Relaxed crystal structures

ZnAlAsSe (R3m), relaxed in r2SCAN+rVV10:
{"group": "R3m", "cell": {"a": 3.998, "c": 39.168}, "sites": [["Al", "3a", 0, 0, 0], ["As", "3a", 0, 0, 0.0637], ["Zn", "3a", 0, 0, 0.2518], ["As", "3a", 0, 0, 0.3135], ["Zn", "3a", 0, 0, 0.5014], ["Se", "3a", 0, 0, 0.5624], ["Al", "3a", 0, 0, 0.7501], ["Se", "3a", 0, 0, 0.8125]]}

BeAlAsSe (R3m), relaxed in r2SCAN+rVV10:
{"group": "R3m", "cell": {"a": 3.86, "c": 18.733}, "sites": [["Al", "3a", 0, 0, 0], ["Se", "3a", 0, 0, 0.1307], ["Be", "3a", 0, 0, 0.5024], ["As", "3a", 0, 0, 0.6211]]}

ZnAlAsSe (Pmm2), relaxed in r2SCAN+rVV10:
{"group": "Pmm2", "cell": {"a": 4.019, "b": 4.004, "c": 11.267}, "sites": [["Al", "1a", 0, 0, 0], ["As", "1b", 0, 0.5, 0.119], ["Al", "1d", 0.5, 0.5, 0.25], ["As", "1c", 0.5, 0, 0.3698], ["Zn", "1a", 0, 0, 0.4849], ["Se", "1b", 0, 0.5, 0.6206], ["Zn", "1d", 0.5, 0.5, 0.7358], ["Se", "1c", 0.5, 0, 0.8706]]}

BeAlAsSe (Pmn21), relaxed in r2SCAN+rVV10:
{"group": "Pmn2_1", "cell": {"a": 3.852, "b": 7.672, "c": 5.387}, "sites": [["Al", "2a", 0, 0.8737, 0], ["As", "2a", 0, 0.1435, 0.7658], ["Be", "2a", 0, 0.3817, 0.0012], ["Se", "2a", 0, 0.6106, 0.7378]]}

MgAl2GeSe2 (I-4m2), relaxed in r2SCAN+rVV10:
{"group": "I-4m2", "cell": {"a": 4.139, "c": 17.094}, "sites": [["Ge", "2a", 0, 0, 0], ["Al", "4f", 0, 0.5, 0.0735], ["Se", "4e", 0, 0, 0.3378], ["Mg", "2d", 0, 0.5, 0.75]]}

Al2GeSe (Pmc21), relaxed in r2SCAN+rVV10:
{"group": "Pmc2_1", "cell": {"a": 4.108, "b": 6.911, "c": 6.629}, "sites": [["Al", "2a", 0, 0.3514, 0], ["Ge", "2a", 0, 0.3205, 0.3657], ["Al", "2b", 0.5, 0.8219, 0.9846], ["Se", "2b", 0.5, 0.8325, 0.3671]]}

ZnAlAsSe (P-3m1), relaxed in r2SCAN+rVV10:
{"group": "P-3m1", "cell": {"a": 4.001, "c": 13.337}, "sites": [["Zn", "2d", "1/3", "2/3", 0.0878], ["As", "2d", "1/3", "2/3", 0.8764], ["Al", "2d", "1/3", "2/3", 0.6985], ["Se", "2d", "1/3", "2/3", 0.3774]]}
